Relaxed structures: Rb2SeCl4IBr

Biaxial strain was applied to Rb2SeCl4IBr in the (110) plane. Positive strain is tensile. The atoms and the rest of the lattice relaxed, so that the only stress is the imposed one.

Rb2SeCl4IBr (I4mm), relaxed in PBEsol+D3(BJ) (GPAW):
{"group": "I4mm", "cell": {"a": 7.208, "c": 9.795}, "sites": [["Br", "2a", 0, 0, 0.7345], ["Cl", "8c", 0.2355, 0.2355, 0.9994], ["I", "2a", 0, 0, 0.2768], ["Rb", "4b", 0, 0.5, 0.2459], ["Se", "2a", 0, 0, 0.9992]]}

Rb2SeCl4IBr (I4mm), relaxed in SCAN+rVV10 (VASP):
{"group": "I4mm", "cell": {"a": 7.377, "c": 10.058}, "sites": [["Br", "2a", 0, 0, 0.7397], ["Cl", "8c", 0.2309, 0.2309, 0.9997], ["I", "2a", 0, 0, 0.2721], ["Rb", "4b", 0, 0.5, 0.2448], ["Se", "2a", 0, 0, 0]]}

Rb2SeCl4IBr (I4mm), -1.2% biaxial strain in the (110) plane, relaxed in r2SCAN (our DFT code):
{"group": "Fmm2", "cell": {"a": 10.463, "b": 10.698, "c": 10.144}, "sites": [["Br", "4a", 0, 0, 0.7409], ["Cl", "8c", 0, 0.2269, 0.9988], ["Cl", "8d", 0.2311, 0, 0.9997], ["I", "4a", 0, 0, 0.271], ["Rb", "8b", 0.25, 0.25, 0.2457], ["Se", "4a", 0, 0, 0.9994]]}

Rb2SeCl4IBr (I4mm), -1.2% biaxial strain in the (110) plane, relaxed in PBEsol (our DFT code):
{"group": "Fmm2", "cell": {"a": 10.355, "b": 10.582, "c": 9.945}, "sites": [["Br", "4a", 0, 0, 0.7385], ["Cl", "8c", 0, 0.228, 0.9987], ["Cl", "8d", 0.2323, 0, 0.9995], ["I", "4a", 0, 0, 0.275], ["Rb", "8b", 0.25, 0.25, 0.2454], ["Se", "4a", 0, 0, 0.9994]]}

Rb2SeCl4IBr (I4mm), -1.2% biaxial strain in the (110) plane, relaxed in PBEsol+D3(BJ) (GPAW):
{"group": "Fmm2", "cell": {"a": 10.072, "b": 10.298, "c": 9.679}, "sites": [["Br", "4a", 0, 0, 0.2683], ["Cl", "8c", 0, 0.2334, 0.0012], ["Cl", "8d", 0.2377, 0, 0.9999], ["I", "4a", 0, 0, 0.7207], ["Rb", "8b", 0.25, 0.25, 0.254], ["Se", "4a", 0, 0, 0.0009]]}

Rb2SeCl4IBr (I4mm), -1.2% biaxial strain in the (110) plane, relaxed in SCAN+rVV10 (VASP):
{"group": "Fmm2", "cell": {"a": 10.302, "b": 10.54, "c": 9.943}, "sites": [["Br", "4a", 0, 0, 0.7368], ["Cl", "8c", 0, 0.2287, 0.9995], ["Cl", "8d", 0.2336, 0, 0.0003], ["I", "4a", 0, 0, 0.2743], ["Rb", "8b", 0.25, 0.25, 0.2448], ["Se", "4a", 0, 0, 0.9999]]}

Rb2SeCl4IBr (I4mm), +1.2% biaxial strain in the (110) plane, relaxed in r2SCAN (our DFT code):
{"group": "Fmm2", "cell": {"a": 10.484, "b": 10.718, "c": 10.39}, "sites": [["Br", "4a", 0, 0, 0.7467], ["Cl", "8c", 0, 0.2266, 0.999], ["Cl", "8d", 0.231, 0, 0.9997], ["I", "4a", 0, 0, 0.2659], ["Rb", "8b", 0.25, 0.25, 0.2452], ["Se", "4a", 0, 0, 0.9996]]}

Rb2SeCl4IBr (I4mm), +1.2% biaxial strain in the (110) plane, relaxed in PBEsol (our DFT code):
{"group": "Fmm2", "cell": {"a": 10.374, "b": 10.606, "c": 10.186}, "sites": [["Br", "4a", 0, 0, 0.2555], ["Cl", "8c", 0, 0.2276, 0.0012], ["Cl", "8d", 0.2321, 0, 0.0004], ["I", "4a", 0, 0, 0.7303], ["Rb", "8b", 0.25, 0.25, 0.2553], ["Se", "4a", 0, 0, 0.0004]]}

Rb2SeCl4IBr (I4mm), +1.2% biaxial strain in the (110) plane, relaxed in PBEsol+D3(BJ) (GPAW):
{"group": "Fmm2", "cell": {"a": 10.08, "b": 10.316, "c": 9.914}, "sites": [["Br", "4a", 0, 0, 0.7375], ["Cl", "8c", 0, 0.2333, 0.9988], ["Cl", "8d", 0.2379, 0, 0], ["I", "4a", 0, 0, 0.2742], ["Rb", "8b", 0.25, 0.25, 0.2457], ["Se", "4a", 0, 0, 0.9992]]}

Rb2SeCl4IBr (I4mm), +1.2% biaxial strain in the (110) plane, relaxed in SCAN+rVV10 (VASP):
{"group": "Fmm2", "cell": {"a": 10.274, "b": 10.552, "c": 10.185}, "sites": [["Br", "4a", 0, 0, 0.2575], ["Cl", "8c", 0, 0.2286, 0.0004], ["Cl", "8d", 0.2346, 0, 0.9998], ["I", "4a", 0, 0, 0.7308], ["Rb", "8b", 0.25, 0.25, 0.2556], ["Se", "4a", 0, 0, 0]]}

Rb2SeCl4IBr (I4mm), +2.4% biaxial strain in the (110) plane, relaxed in r2SCAN (our DFT code):
{"group": "Fmm2", "cell": {"a": 10.371, "b": 10.845, "c": 10.513}, "sites": [["Br", "4a", 0, 0, 0.7496], ["Cl", "8c", 0, 0.2243, 0.9987], ["Cl", "8d", 0.2332, 0, 0.0001], ["I", "4a", 0, 0, 0.2634], ["Rb", "8b", 0.25, 0.25, 0.2448], ["Se", "4a", 0, 0, 0.9997]]}

Rb2SeCl4IBr (I4mm), +2.4% biaxial strain in the (110) plane, relaxed in PBEsol (our DFT code):
{"group": "Fmm2", "cell": {"a": 10.263, "b": 10.732, "c": 10.307}, "sites": [["Br", "4a", 0, 0, 0.7475], ["Cl", "8c", 0, 0.2253, 0.9987], ["Cl", "8d", 0.2344, 0, 0.0001], ["I", "4a", 0, 0, 0.267], ["Rb", "8b", 0.25, 0.25, 0.2441], ["Se", "4a", 0, 0, 0.9997]]}

Rb2SeCl4IBr (I4mm), +2.4% biaxial strain in the (110) plane, relaxed in PBEsol+D3(BJ) (GPAW):
{"group": "Fmm2", "cell": {"a": 9.959, "b": 10.439, "c": 10.032}, "sites": [["Br", "4a", 0, 0, 0.2596], ["Cl", "8c", 0, 0.2311, 0.0016], ["Cl", "8d", 0.2406, 0, 0.9993], ["I", "4a", 0, 0, 0.7284], ["Rb", "8b", 0.25, 0.25, 0.2548], ["Se", "4a", 0, 0, 0.0007]]}

Rb2SeCl4IBr (I4mm), +2.4% biaxial strain in the (110) plane, relaxed in SCAN+rVV10 (VASP):
{"group": "Fmm2", "cell": {"a": 10.149, "b": 10.677, "c": 10.305}, "sites": [["Br", "4a", 0, 0, 0.2548], ["Cl", "8c", 0, 0.2269, 0.0007], ["Cl", "8d", 0.2371, 0, 0.9995], ["I", "4a", 0, 0, 0.7336], ["Rb", "8b", 0.25, 0.25, 0.2556], ["Se", "4a", 0, 0, 0.0001]]}

Rb2SeCl4IBr (I4mm), +2.4% biaxial strain in the (110) plane, other dimensions held, relaxed in r2SCAN (our DFT code):
{"group": "Fmm2", "cell": {"a": 10.59, "b": 10.845, "c": 10.513}, "sites": [["Br", "4a", 0, 0, 0.7496], ["Cl", "8c", 0, 0.2242, 0.999], ["Cl", "8d", 0.2289, 0, 0.9996], ["I", "4a", 0, 0, 0.264], ["Rb", "8b", 0.25, 0.25, 0.2448], ["Se", "4a", 0, 0, 0.9997]]}

Rb2SeCl4IBr (I4mm), +2.4% biaxial strain in the (110) plane, other dimensions held, relaxed in PBEsol (our DFT code):
{"group": "Fmm2", "cell": {"a": 10.48, "b": 10.732, "c": 10.307}, "sites": [["Br", "4a", 0, 0, 0.7474], ["Cl", "8c", 0, 0.2252, 0.9988], ["Cl", "8d", 0.23, 0, 0.9995], ["I", "4a", 0, 0, 0.2675], ["Rb", "8b", 0.25, 0.25, 0.2444], ["Se", "4a", 0, 0, 0.9997]]}

Rb2SeCl4IBr (I4mm), +2.4% biaxial strain in the (110) plane, other dimensions held, relaxed in PBEsol+D3(BJ) (GPAW):
{"group": "Fmm2", "cell": {"a": 10.194, "b": 10.439, "c": 10.032}, "sites": [["Br", "4a", 0, 0, 0.2596], ["Cl", "8c", 0, 0.231, 0.0012], ["Cl", "8d", 0.2357, 0, 0.0001], ["I", "4a", 0, 0, 0.7275], ["Rb", "8b", 0.25, 0.25, 0.2548], ["Se", "4a", 0, 0, 0.0006]]}

Rb2SeCl4IBr (I4mm), +2.4% biaxial strain in the (110) plane, other dimensions held, relaxed in SCAN+rVV10 (VASP):
{"group": "Fmm2", "cell": {"a": 10.427, "b": 10.677, "c": 10.305}, "sites": [["Br", "4a", 0, 0, 0.7452], ["Cl", "8c", 0, 0.2267, 0.9995], ["Cl", "8d", 0.2311, 0, 0.0001], ["I", "4a", 0, 0, 0.2676], ["Rb", "8b", 0.25, 0.25, 0.244], ["Se", "4a", 0, 0, 0.0001]]}
